Relaxed point defects in MgZnSnO4 (P4322)

Each is one defect in a periodic cell, named by the atoms that it adds and removes. Nearby atoms may have rearranged, and its site needn't be the most stable one. Unless it was free, the lattice is the bulk crystal's, which may come from another functional.

O in place of one Zn atom (Mg16O65Sn16Zn15, charge +2), loosely relaxed in r2SCAN:
112
Lattice="6.0982 6.0982 -8.6218 6.0982 -6.0982 -8.6218 -6.0982 6.0982 -8.6218" pbc="T T T"
O 6.192 4.615 -23.582
Zn 4.546 7.61 -22.644
O 7.639 3.294 -21.614
O 4.524 3.168 -21.473
Mg 5.993 4.593 -21.548
O 4.532 6.001 -21.475
O 3.17 4.525 -19.477
O 6.004 4.533 -19.479
Sn 4.653 3.011 -19.392
Mg 4.599 5.991 -19.407
O 3.186 1.526 -19.32
O 6.029 1.522 -19.322
O 9.299 1.558 -19.319
O 3.305 7.633 -19.335
Zn 1.512 4.576 -18.305
Zn 7.609 4.562 -18.302
Zn 1.493 10.7 -18.346
O 4.617 6.194 -17.373
O 10.668 0.075 -17.313
O 4.545 2.896 -17.317
O 1.523 0.084 -17.186
O 7.626 0.052 -17.168
Sn 3.044 1.428 -17.245
Mg 6.096 1.401 -17.243
Sn 9.139 1.408 -17.242
O 1.537 2.906 -17.165
O 7.637 2.889 -17.167
O 1.574 6.197 -17.169
Mg 0.029 7.535 -17.238
Sn 3.082 7.531 -17.235
O 1.614 9.042 -17.167
Zn 4.587 4.573 -16.174
Mg 1.393 0.03 -15.192
O 2.866 1.536 -15.157
O 6.155 1.522 -15.168
O 8.987 1.533 -15.166
O 0.101 7.669 -15.16
O 2.942 7.708 -15.166
Mg 7.504 -0.006 -15.091
O 0.072 1.543 -15.147
Sn 7.508 3.041 -15.091
Sn 1.416 3.088 -15.104
Mg 1.436 6.128 -15.09
Sn 1.433 9.18 -15.099
O 8.995 -1.553 -15.01
O 6.162 -1.548 -14.994
O 0.068 4.611 -15.037
O 2.921 4.595 -15.036
O 6.174 4.569 -15.019
O 2.869 -1.444 -14.942
Zn 4.548 1.557 -14.018
Zn -1.517 7.607 -14.017
O 1.514 3.335 -13.081
O 7.625 -2.912 -13.01
O 7.62 -0.075 -13.011
O 7.657 3.195 -13.015
Mg 0.007 4.717 -12.952
O 1.551 6.08 -13.016
Sn 3.127 -1.482 -12.898
Mg 6.104 -1.416 -12.922
Sn 9.109 -1.449 -12.933
O 4.529 -0.06 -12.851
O 4.56 3.205 -12.86
Sn 3.06 4.691 -12.935
Mg 6.097 4.681 -12.94
O -1.531 6.021 -12.853
O 4.581 -2.921 -12.839
O -1.542 3.183 -12.848
O 4.573 6.028 -12.843
O 1.268 0.116 -12.708
O 1.232 1.218 -11.878
Zn 7.619 1.531 -11.887
Zn 1.542 7.639 -11.822
O 0.146 1.249 -11.074
O 3.186 -1.538 -10.851
O 6.027 -1.526 -10.854
O -0.069 4.528 -10.861
O -2.927 4.586 -10.872
O 3.206 4.56 -10.854
O 6.025 4.571 -10.871
Mg 4.718 0.012 -10.755
Sn -1.496 3.132 -10.796
Sn 4.689 3.051 -10.778
Mg -1.417 6.108 -10.786
Mg 4.683 6.095 -10.771
O 6.028 -4.57 -10.686
Sn 4.696 -3.051 -10.749
O 6.084 1.547 -10.681
O 3.329 1.51 -10.622
Zn 1.557 4.547 -9.712
O -1.444 2.869 -8.756
O 4.548 -3.2 -8.687
O 4.608 0.072 -8.67
O 4.591 2.923 -8.673
O -1.55 6.159 -8.711
Mg 6.088 -4.67 -8.625
O 1.536 0.077 -8.553
Sn 3.082 1.42 -8.603
O 1.531 2.866 -8.553
Mg 0.023 1.393 -8.495
Zn 4.566 -1.532 -7.549
Zn -1.486 4.613 -7.536
Zn 4.566 4.585 -7.541
Mg 1.432 -0.012 -6.458
O 0.083 1.522 -6.511
O 2.909 1.536 -6.54
Sn 1.429 3.041 -6.465
O 2.901 -1.554 -6.401
Zn -1.508 1.509 -5.361
O 1.528 -0.071 -4.399
Sn 3.04 -1.406 -4.342
Zn 1.509 1.515 -3.239

O in place of one Zn atom (Mg16O65Sn16Zn15, charge -2), loosely relaxed in r2SCAN:
112
Lattice="6.0982 6.0982 -8.6218 6.0982 -6.0982 -8.6218 -6.0982 6.0982 -8.6218" pbc="T T T"
O 7.642 3.164 -21.632
Sn 3.057 4.669 -21.558
Mg 6.114 4.707 -21.562
O 4.543 3.179 -21.483
O 4.554 6.026 -21.45
O 3.184 4.536 -19.474
O 6.002 4.542 -19.483
Sn 4.671 3.028 -19.409
Mg 4.658 6.048 -19.367
O 3.188 1.533 -19.313
O 6.022 1.523 -19.314
O 9.287 1.543 -19.321
O 3.234 7.638 -19.321
Zn 1.516 4.574 -18.3
O 4.567 0.07 -17.324
O 10.666 0.082 -17.335
O 4.564 2.896 -17.329
O 4.493 6.148 -17.288
Sn 2.998 7.528 -17.253
O 1.536 0.083 -17.172
O 7.642 0.062 -17.171
Sn 3.053 1.429 -17.226
Mg 6.107 1.404 -17.244
Sn 9.149 1.424 -17.244
O 1.547 2.905 -17.166
O 7.643 2.9 -17.171
O 1.487 6.18 -17.167
O 1.515 9.011 -17.16
Zn 4.567 4.554 -16.14
O 0.056 1.539 -15.206
O 6.173 1.532 -15.165
O 9.009 1.542 -15.162
O 2.919 1.552 -15.175
O 0.065 7.635 -15.168
O 2.885 7.636 -15.178
Mg 1.398 -0.005 -15.094
Mg 7.515 -0.009 -15.092
Sn 1.411 3.047 -15.068
Sn 7.521 3.051 -15.095
O 0.045 4.583 -15.053
Mg 1.404 6.099 -15.091
Sn 1.419 9.153 -15.073
O 6.198 -1.551 -15.001
O 9.013 -1.532 -15.003
O 2.908 4.582 -15.043
O 6.186 4.571 -15.006
O 0.041 10.64 -15.05
Zn -1.577 7.615 -14.086
Zn -1.483 1.52 -13.994
Zn 4.55 1.538 -13.96
Zn 4.532 7.631 -13.996
O 1.503 -0.166 -13.15
O 1.519 3.333 -13.089
O 7.657 -2.913 -13.003
Mg 6.104 -1.444 -12.952
O 7.644 -0.083 -13.017
O 7.658 3.197 -13.014
Mg 6.1 4.714 -12.954
O 1.541 6.062 -13.027
O 4.538 -2.894 -12.857
Sn 3.033 -1.354 -12.929
O 4.63 -0.097 -12.884
O 4.619 3.242 -12.888
Sn -3.035 4.662 -12.931
Mg 0.019 4.693 -12.945
Sn 3.039 4.656 -12.933
O -1.539 6.033 -12.86
O 4.551 6.032 -12.855
O -1.534 3.187 -12.827
Zn 7.677 1.521 -11.873
Zn 1.523 7.627 -11.87
O 6.044 -1.554 -10.869
O 3.203 -1.537 -10.852
O -0.08 4.586 -10.851
O 3.228 4.57 -10.857
O 6.057 4.604 -10.873
Sn 4.65 -3.037 -10.79
Mg 4.783 0.02 -10.798
O 3.514 1.512 -10.819
Sn 4.755 3.054 -10.798
O -2.9 4.557 -10.849
Mg -1.419 6.104 -10.78
Mg 4.669 6.102 -10.788
O 6.013 -4.554 -10.709
O 1.329 1.546 -10.71
O 6.167 1.562 -10.668
Sn -1.407 3.073 -10.744
O -0.188 1.472 -10.491
Zn 1.519 -1.479 -9.74
Zn 1.554 4.529 -9.737
Zn -4.571 4.574 -9.682
Sn 2.856 1.416 -8.922
O 4.55 -3.19 -8.713
O 4.481 0.092 -8.732
O -1.591 2.911 -8.668
O 4.494 2.915 -8.729
Mg 6.098 -4.67 -8.632
Mg 6.004 1.427 -8.588
O 1.46 0.002 -8.458
Mg -0.079 1.374 -8.49
O 1.462 2.95 -8.494
Zn 4.553 -1.473 -7.585
Zn 4.557 4.538 -7.593
Zn -1.511 4.57 -7.521
O 2.891 1.541 -6.631
Mg 1.467 0.007 -6.459
O 0.071 1.528 -6.479
Sn 1.462 3.029 -6.46
O 2.915 -1.562 -6.374
O -3.174 4.518 -6.421
O 1.559 -0.071 -4.391
Zn 1.519 1.521 -3.232

O in place of one Zn atom (Mg16O65Sn16Zn15, charge +1, atomic moments summing to 0.9 μB), loosely relaxed in r2SCAN:
112
Lattice="6.0982 6.0982 -8.6218 6.0982 -6.0982 -8.6218 -6.0982 6.0982 -8.6218" pbc="T T T"
O 6.19 4.614 -23.58
Zn 4.556 7.593 -22.647
O 7.637 3.296 -21.612
O 4.517 3.157 -21.476
Mg 5.987 4.59 -21.545
O 4.517 5.984 -21.481
O 3.163 4.515 -19.479
O 5.985 4.518 -19.477
Sn 4.649 2.999 -19.394
Mg 4.592 5.983 -19.412
O 3.179 1.517 -19.314
O 6.022 1.51 -19.317
O 9.299 1.564 -19.316
O 3.298 7.63 -19.339
Zn 1.511 4.577 -18.296
Zn 7.594 4.568 -18.311
O 4.614 6.19 -17.375
O 10.668 0.082 -17.312
O 4.542 2.89 -17.316
O 1.52 0.083 -17.177
O 7.624 0.052 -17.17
Sn 3.038 1.429 -17.233
Mg 6.092 1.399 -17.242
Sn 9.138 1.407 -17.243
O 1.541 2.911 -17.153
O 7.634 2.887 -17.168
O 1.58 6.204 -17.17
Mg 0.029 7.539 -17.238
Sn 3.087 7.536 -17.24
O 1.625 9.051 -17.161
Zn 4.583 4.573 -16.171
Mg 1.384 0.038 -15.174
O 0.07 1.547 -15.156
O 6.153 1.522 -15.168
O 8.985 1.531 -15.167
O 0.113 7.673 -15.163
O 2.953 7.721 -15.171
Mg 7.501 -0.007 -15.092
O 2.868 1.534 -15.15
Sn 7.506 3.042 -15.092
Sn 1.414 3.092 -15.075
Mg 1.445 6.128 -15.09
Sn 1.438 9.187 -15.093
O 6.16 -1.553 -14.998
O 8.988 -1.555 -15.014
O 0.075 4.621 -15.038
O 2.932 4.602 -15.042
O 6.177 4.57 -15.019
O 2.869 -1.437 -14.939
Zn 4.549 1.574 -14.004
Zn -1.511 7.593 -14.041
O 1.534 3.347 -13.077
O 7.617 -2.918 -13.015
O 7.613 -0.079 -13.014
O 7.661 3.196 -13.018
Mg 0.033 4.718 -12.956
O 1.56 6.103 -13.022
Sn 3.104 -1.455 -12.889
Sn 9.102 -1.454 -12.939
Mg 6.093 -1.414 -12.925
O -1.542 3.18 -12.863
O 4.571 3.216 -12.857
Sn 3.051 4.694 -12.934
Mg 6.094 4.685 -12.938
O -1.525 6.019 -12.855
O 4.566 -2.906 -12.835
O 4.531 -0.057 -12.848
O 4.575 6.035 -12.842
O 1.256 0.079 -12.704
O 1.203 1.189 -11.855
Zn 7.62 1.529 -11.885
Zn 1.54 7.641 -11.821
O 0.088 1.243 -11.047
O 6.025 -1.519 -10.852
O -0.066 4.528 -10.862
O -2.915 4.568 -10.873
O 6.028 4.577 -10.868
O 3.183 -1.535 -10.843
Sn -1.468 3.104 -10.818
Sn 4.691 3.05 -10.771
O 3.212 4.573 -10.849
Mg -1.418 6.093 -10.784
Mg 4.683 6.096 -10.77
O 6.028 -4.562 -10.682
Sn 4.692 -3.043 -10.745
Mg 4.716 0.036 -10.747
O 6.102 1.557 -10.678
O 3.345 1.533 -10.626
Zn 1.561 4.541 -9.718
Zn -4.599 4.604 -9.726
O -1.437 2.866 -8.769
O 4.544 -3.197 -8.686
O 4.617 0.076 -8.666
O 4.601 2.931 -8.661
O -1.556 6.156 -8.708
Mg 6.086 -4.66 -8.613
Sn 3.089 1.416 -8.63
O 1.53 2.866 -8.557
O 1.543 0.071 -8.55
Mg 0.032 1.383 -8.52
Zn 4.583 -1.522 -7.551
Zn -1.488 4.599 -7.545
Zn 4.571 4.584 -7.545
O 2.91 1.537 -6.552
Mg 1.438 -0.014 -6.469
O 0.081 1.519 -6.523
Sn 1.43 3.037 -6.475
O 2.903 -1.556 -6.402
Zn -1.508 1.514 -5.359
O 1.535 -0.072 -4.403
Sn 3.05 -1.411 -4.344
Zn 1.505 1.512 -3.238

O in place of one Zn atom (Mg16O65Sn16Zn15, charge -1, atomic moments summing to 0.9 μB), loosely relaxed in r2SCAN:
112
Lattice="6.0982 6.0982 -8.6218 6.0982 -6.0982 -8.6218 -6.0982 6.0982 -8.6218" pbc="T T T"
O 6.158 4.549 -23.651
O 7.645 3.173 -21.627
Mg 6.106 4.701 -21.556
O 4.55 3.19 -21.48
O 4.544 6.027 -21.449
O 3.166 4.526 -19.482
O 5.991 4.557 -19.471
Sn 4.668 3.028 -19.406
Mg 4.59 6.019 -19.368
O 3.186 1.536 -19.323
O 6.023 1.526 -19.316
O 9.293 1.551 -19.318
O 3.222 7.644 -19.316
Zn 1.505 4.57 -18.299
Zn 1.502 10.678 -18.305
O 4.56 0.071 -17.335
O 10.662 0.086 -17.326
O 4.557 2.897 -17.33
O 4.543 6.161 -17.311
O 1.528 0.082 -17.166
O 7.633 0.067 -17.17
Sn 3.045 1.429 -17.237
Mg 6.097 1.411 -17.242
Sn 9.144 1.428 -17.245
O 1.542 2.907 -17.158
O 7.64 2.91 -17.171
O 1.536 6.18 -17.167
Mg 0.002 7.527 -17.233
Sn 3.04 7.528 -17.23
O 1.562 9.012 -17.161
Zn 4.566 4.555 -16.152
O 0.063 1.545 -15.193
O 2.912 1.547 -15.18
O 6.165 1.537 -15.165
O 9.003 1.546 -15.164
O 0.092 7.638 -15.168
O 2.917 7.648 -15.168
Mg 1.402 0.002 -15.087
Mg 7.51 0.004 -15.093
Sn 7.518 3.05 -15.094
Sn 1.425 3.053 -15.058
Mg 1.424 6.099 -15.088
Sn 1.436 9.159 -15.072
O 6.182 -1.539 -15.019
O 9 -1.54 -15.017
O 0.067 4.585 -15.036
O 2.923 4.586 -15.044
O 6.181 4.571 -15.011
Zn -1.492 1.518 -14.003
Zn 4.543 1.538 -13.976
Zn -1.51 7.622 -14.029
Zn 4.558 7.632 -13.981
O 1.503 -0.153 -13.123
O 1.531 3.337 -13.074
O 7.64 -2.906 -13.02
O 7.636 -0.077 -13.021
O 7.653 3.199 -13.014
O 1.544 6.074 -13.021
O 4.542 -2.884 -12.856
Sn 3.029 -1.369 -12.932
Mg 6.092 -1.417 -12.941
Sn 9.143 -1.434 -12.943
O 4.595 -0.073 -12.856
O 4.586 3.217 -12.859
Mg 0.028 4.695 -12.944
Sn 3.04 4.674 -12.938
Mg 6.092 4.689 -12.935
O -1.531 6.027 -12.853
O -1.548 3.194 -12.841
O 4.562 6.03 -12.848
Zn 7.631 1.523 -11.868
Zn 1.532 7.634 -11.858
O 1.061 1.234 -11.244
O 3.202 -1.534 -10.851
O 6.03 -1.532 -10.861
O -2.924 4.578 -10.86
O 6.029 4.577 -10.858
Sn 4.662 -3.034 -10.784
Mg 4.711 0.026 -10.776
Sn 4.689 3.046 -10.774
Sn -1.47 3.102 -10.779
O -0.085 4.56 -10.847
O 3.213 4.577 -10.849
Mg -1.416 6.108 -10.781
Mg 4.676 6.103 -10.779
O 6.018 -4.551 -10.703
O 6.094 1.555 -10.68
O -0.179 1.45 -10.593
O 3.355 1.538 -10.641
Zn 1.524 -1.475 -9.737
Zn 1.551 4.552 -9.722
O 4.55 -3.191 -8.708
O 4.59 0.069 -8.678
Sn 3.062 1.418 -8.654
O -1.518 2.886 -8.717
O 4.583 2.924 -8.671
Mg 6.095 -4.666 -8.623
O 1.521 2.884 -8.554
O 1.53 0.072 -8.514
Mg -0.023 1.375 -8.519
Zn 4.585 -1.523 -7.555
Zn 4.58 4.575 -7.562
Zn -1.521 4.577 -7.547
O 2.911 1.548 -6.557
Mg 1.435 0 -6.461
O 0.079 1.533 -6.507
Sn 1.435 3.048 -6.478
O 2.907 -1.546 -6.391
O -3.166 4.531 -6.418
O 1.538 -0.07 -4.395
Sn 3.051 -1.416 -4.327
Zn 1.513 1.527 -3.237

O in place of one Sn atom (Mg16O65Sn15Zn16, charge -2), loosely relaxed in r2SCAN:
112
Lattice="6.0982 6.0982 -8.6218 6.0982 -6.0982 -8.6218 -6.0982 6.0982 -8.6218" pbc="T T T"
O 6.225 4.611 -23.648
O 7.636 3.18 -21.611
O 4.571 3.261 -21.516
Mg 6.077 4.669 -21.529
O 4.554 6.054 -21.491
O 5.977 4.543 -19.489
O 3.159 4.62 -19.495
Mg 4.686 6.096 -19.412
O 5.984 1.503 -19.278
O 9.294 1.537 -19.316
Sn 4.555 3.024 -19.307
O 3.187 7.663 -19.324
Zn 1.581 10.593 -18.4
Zn 1.522 4.548 -18.286
Zn 7.549 4.548 -18.328
O 10.713 0.092 -17.322
Mg 0.143 1.471 -17.274
O 4.703 3.003 -17.312
O 4.57 6.201 -17.335
O 7.584 0.093 -17.165
O 3.056 0.73 -17.225
Sn 9.149 1.416 -17.246
Mg 5.96 1.471 -17.219
O 7.659 2.897 -17.167
O 1.395 3.007 -17.175
O 1.526 6.202 -17.154
Mg 0.001 7.524 -17.224
Sn 3.047 7.52 -17.243
O 1.55 9.014 -17.156
O 1.798 -0.073 -17.127
Zn 4.574 4.547 -16.202
O 0.11 1.504 -15.212
O 6.164 1.521 -15.159
O 8.997 1.535 -15.174
Sn 1.536 3.027 -15.182
O 0.065 7.653 -15.152
O 2.912 7.664 -15.164
Mg 7.506 0.01 -15.096
Sn 7.505 3.048 -15.111
Mg 1.411 6.099 -15.077
Sn 1.422 9.154 -15.064
O 6.154 -1.523 -15.032
O 8.999 -1.524 -15.037
Mg 1.536 0.074 -15.013
O 0.119 4.547 -14.997
O 2.937 4.621 -14.992
O 6.178 4.574 -15.001
O 2.913 -1.562 -14.942
O 2.826 1.563 -14.755
Zn -1.467 1.521 -14.068
Zn 4.553 1.532 -14.005
Zn 4.573 7.618 -13.996
Zn -1.546 7.662 -13.944
O 7.61 -2.87 -13.049
O 7.626 -0.066 -13.033
O 7.642 3.185 -13.03
O 1.524 3.266 -12.971
Mg 0.019 4.673 -12.956
O 1.542 6.056 -12.998
Sn 3.039 -1.43 -12.872
Mg 6.096 -1.41 -12.93
Sn 9.15 -1.418 -12.939
O 1.505 -0.122 -12.925
O -1.539 3.179 -12.88
Sn 3.045 4.684 -12.926
Mg 6.1 4.689 -12.938
O -1.508 5.978 -12.942
O 4.552 -2.912 -12.837
O 4.57 -0.092 -12.818
O 4.585 3.23 -12.818
O 4.571 6.033 -12.833
Zn 7.623 1.519 -11.87
Zn 1.545 1.565 -11.926
Zn 1.464 7.622 -11.799
O -2.831 7.656 -11.097
O 6.016 -1.523 -10.867
O -2.915 4.533 -10.927
Mg -1.539 6.169 -10.855
Sn 4.69 -3.05 -10.754
O 3.19 -1.554 -10.812
Mg 4.696 0.005 -10.766
Sn -1.422 3.058 -10.806
Sn 4.673 3.067 -10.765
O -0.127 4.611 -10.84
O 3.198 4.576 -10.829
O 6.04 4.578 -10.835
Mg 4.688 6.111 -10.77
O 6.032 -4.576 -10.71
O -0.066 1.554 -10.715
O 3.204 1.554 -10.695
O 6.032 1.556 -10.684
Zn 1.492 4.603 -9.717
O 4.537 -3.198 -8.699
O 4.573 0.08 -8.694
O -1.552 2.912 -8.714
O 4.557 2.913 -8.688
O -1.803 6.017 -8.748
O 1.524 0.08 -8.552
Mg -0.002 1.425 -8.644
Sn 3.049 1.418 -8.624
O 1.54 2.913 -8.557
Zn 4.648 -1.549 -7.539
Zn -1.581 4.492 -7.468
Zn 4.605 4.602 -7.527
O 0.065 1.554 -6.562
O 2.892 1.554 -6.553
Mg 1.401 0.003 -6.48
Sn 1.424 3.066 -6.479
O 2.906 -1.555 -6.434
Sn 3.059 -1.432 -4.374
O 1.528 -0.092 -4.429
Zn 1.546 1.531 -3.241

O in place of one Sn atom (Mg16O65Sn15Zn16, charge -4), loosely relaxed in r2SCAN:
112
Lattice="6.0982 6.0982 -8.6218 6.0982 -6.0982 -8.6218 -6.0982 6.0982 -8.6218" pbc="T T T"
O 6.177 4.475 -23.459
O 7.647 3.16 -21.554
Mg 6.073 4.67 -21.492
O 4.542 6.061 -21.462
O 4.531 3.234 -21.449
O 3.145 4.621 -19.489
O 5.962 4.56 -19.467
Mg 4.67 6.098 -19.4
O 5.994 1.547 -19.303
O 9.26 1.591 -19.345
Sn 4.532 3.015 -19.289
O 3.202 7.66 -19.323
Zn 1.516 4.544 -18.288
Zn 7.537 4.596 -18.323
O 10.532 0.155 -17.414
Mg 0.07 1.434 -17.275
Sn 9.065 1.467 -17.267
O 4.686 3.03 -17.3
O 4.579 6.21 -17.325
O 7.542 0.127 -17.166
Mg 5.914 1.48 -17.195
O 1.328 2.998 -17.195
O 7.612 2.951 -17.155
O 1.543 6.195 -17.164
Mg 0.032 7.548 -17.235
Sn 3.056 7.539 -17.236
O 1.578 8.985 -17.112
Zn 4.576 4.565 -16.195
Mg 1.569 0.017 -15.206
O 0.076 1.529 -15.173
O 8.966 1.573 -15.176
Sn 1.52 2.993 -15.206
Mg 7.485 0.014 -15.093
O 6.155 1.551 -15.133
Sn 7.492 3.071 -15.094
Mg 1.425 6.074 -15.098
O 0.08 7.609 -15.148
O 2.932 7.624 -15.143
O 6.123 -1.524 -14.979
O 8.923 -1.496 -14.987
O 0.117 4.547 -15.015
O 2.929 4.599 -15.015
O 6.185 4.615 -14.998
Sn 1.436 9.114 -15.015
O 2.906 -1.624 -14.886
O 2.841 1.529 -14.91
Zn -1.495 1.508 -14.066
Zn 4.509 1.531 -14.029
Zn -1.522 7.693 -13.96
O 7.595 -2.876 -13.004
Sn 9.142 -1.406 -12.951
O 7.608 -0.043 -13.001
O 1.542 3.236 -13.017
O 7.646 3.211 -13.029
Mg 0.021 4.662 -12.986
O 1.541 6.041 -13.02
Sn 3.018 -1.414 -12.862
Mg 6.082 -1.391 -12.913
O 1.504 -0.099 -12.926
O -1.541 3.179 -12.9
O 4.575 3.227 -12.854
Sn 3.042 4.675 -12.948
Mg 6.112 4.723 -12.932
O -1.499 6.005 -12.937
O 4.558 6.043 -12.859
O 4.547 -2.886 -12.821
O 4.548 -0.067 -12.809
Zn 7.638 1.546 -11.858
Zn 1.546 1.568 -11.925
Zn 1.46 7.607 -11.812
O -2.877 4.516 -10.964
O 5.996 -1.496 -10.851
O -0.056 4.56 -10.932
O 3.185 4.573 -10.865
O 6.043 4.598 -10.899
O -2.862 7.612 -10.942
O 3.177 -1.51 -10.8
Mg 4.683 0.033 -10.762
Sn -1.401 3.058 -10.817
Sn 4.72 3.095 -10.787
Mg 4.678 6.128 -10.794
Mg -1.492 6.157 -10.812
O 5.996 -4.544 -10.735
Sn 4.667 -3.024 -10.749
O -0.057 1.542 -10.716
O 3.217 1.594 -10.689
O 6.042 1.551 -10.695
Zn 1.489 4.643 -9.708
Zn -4.309 4.749 -9.624
O -1.293 5.945 -8.835
O 4.484 -3.157 -8.702
O 4.577 0.125 -8.689
O -1.518 2.885 -8.728
O 4.623 2.953 -8.715
O 1.554 0.126 -8.55
Mg 0.012 1.444 -8.639
Sn 3.074 1.496 -8.613
O 1.542 2.944 -8.552
O -2.812 5.808 -8.546
O -5.266 5.756 -8.387
Zn 5.205 4.766 -7.853
Zn 4.645 -1.521 -7.553
Zn -1.588 4.491 -7.493
O 0.08 1.574 -6.553
Mg 1.426 0.036 -6.48
O 2.907 1.58 -6.548
Sn 1.429 3.103 -6.46
O 2.907 -1.527 -6.433
Zn -1.515 1.555 -5.363
Sn 3.069 -1.411 -4.373
O 1.548 -0.057 -4.429
Zn 1.56 1.549 -3.195

O in place of one Sn atom (Mg16O65Sn15Zn16, charge -1, atomic moments summing to 0.9 μB), loosely relaxed in r2SCAN:
112
Lattice="6.0982 6.0982 -8.6218 6.0982 -6.0982 -8.6218 -6.0982 6.0982 -8.6218" pbc="T T T"
O 6.213 4.602 -23.649
O 7.629 3.185 -21.614
Sn 3.049 4.68 -21.552
O 4.547 3.223 -21.47
Mg 6.075 4.663 -21.524
O 4.559 6.043 -21.491
O 5.985 4.549 -19.485
O 3.159 4.609 -19.485
Mg 4.686 6.097 -19.409
O 5.976 1.508 -19.276
O 9.289 1.539 -19.318
Sn 4.566 3.041 -19.288
O 3.187 7.665 -19.323
Zn 1.573 10.538 -18.427
Zn 1.511 4.557 -18.29
Zn 7.558 4.561 -18.321
O 10.712 0.096 -17.321
Mg 0.094 1.508 -17.273
O 4.701 3 -17.299
O 4.572 6.202 -17.334
O 1.837 -0.038 -17.162
O 7.582 0.097 -17.167
O 3.049 0.762 -17.241
Sn 9.149 1.418 -17.246
Mg 6.006 1.509 -17.217
O 7.663 2.905 -17.162
O 1.396 3 -17.19
O 1.524 6.202 -17.155
Mg -0.002 7.523 -17.232
Sn 3.047 7.516 -17.243
O 1.552 9.014 -17.157
Zn 4.585 4.557 -16.199
O 0.121 1.508 -15.212
O 6.171 1.527 -15.158
O 9.004 1.54 -15.172
Sn 1.53 3.042 -15.201
O 0.069 7.65 -15.16
O 2.911 7.665 -15.164
Mg 7.512 0.012 -15.094
Sn 7.515 3.054 -15.101
Mg 1.412 6.097 -15.08
Sn 1.421 9.15 -15.067
O 2.901 -1.553 -14.957
O 6.159 -1.522 -15.03
O 8.999 -1.53 -15.025
Mg 1.495 0.056 -15.001
O 0.112 4.55 -15.002
O 2.938 4.609 -15.003
O 6.185 4.577 -14.996
O 2.87 1.525 -14.917
Zn -1.469 1.52 -14.062
Zn 4.562 1.531 -14.011
Zn 4.575 7.615 -13.994
Zn -1.529 7.66 -13.972
O 7.617 -2.881 -13.035
O 7.625 -0.07 -13.03
O 1.55 3.224 -13.019
O 7.651 3.192 -13.019
Mg 0.021 4.663 -12.964
O 1.538 6.044 -12.998
Sn 3.034 -1.427 -12.879
Mg 6.091 -1.407 -12.929
O 1.51 -0.101 -12.946
O -1.532 3.185 -12.875
Sn 3.047 4.681 -12.938
Mg 6.104 4.691 -12.939
O -1.512 5.998 -12.92
O 4.545 -2.906 -12.846
O 4.559 -0.082 -12.832
O 4.578 3.217 -12.832
O 4.571 6.028 -12.836
Zn 7.621 1.516 -11.871
Zn 1.527 1.562 -11.895
Zn 1.468 7.619 -11.805
O 6.01 -1.521 -10.871
O -2.903 4.546 -10.91
Mg -1.497 6.155 -10.866
O -2.871 7.624 -10.949
Sn 4.68 -3.046 -10.765
O 3.184 -1.548 -10.822
Mg 4.689 0.007 -10.771
Sn -1.422 3.054 -10.801
Sn 4.667 3.06 -10.77
O -0.116 4.604 -10.839
O 3.196 4.568 -10.842
O 6.035 4.576 -10.838
Mg 4.683 6.112 -10.772
O 6.025 -4.571 -10.71
O -0.071 1.552 -10.706
O 3.194 1.553 -10.698
O 6.03 1.556 -10.69
Zn 1.506 4.597 -9.706
O 4.534 -3.192 -8.704
O 4.57 0.083 -8.7
O -1.553 2.915 -8.711
O 4.555 2.914 -8.694
O -1.842 6.058 -8.705
Mg 0.001 1.424 -8.634
Sn 3.049 1.421 -8.622
O 1.542 2.914 -8.551
O 1.526 0.083 -8.546
Zn 4.638 -1.536 -7.545
Zn 4.591 4.596 -7.538
Zn -1.575 4.438 -7.44
O 0.067 1.556 -6.555
Mg 1.408 0.007 -6.474
O 2.902 1.553 -6.548
Sn 1.43 3.06 -6.473
O 2.913 -1.549 -6.423
Sn 3.063 -1.426 -4.366
O 1.538 -0.082 -4.414
Zn 1.536 1.531 -3.234
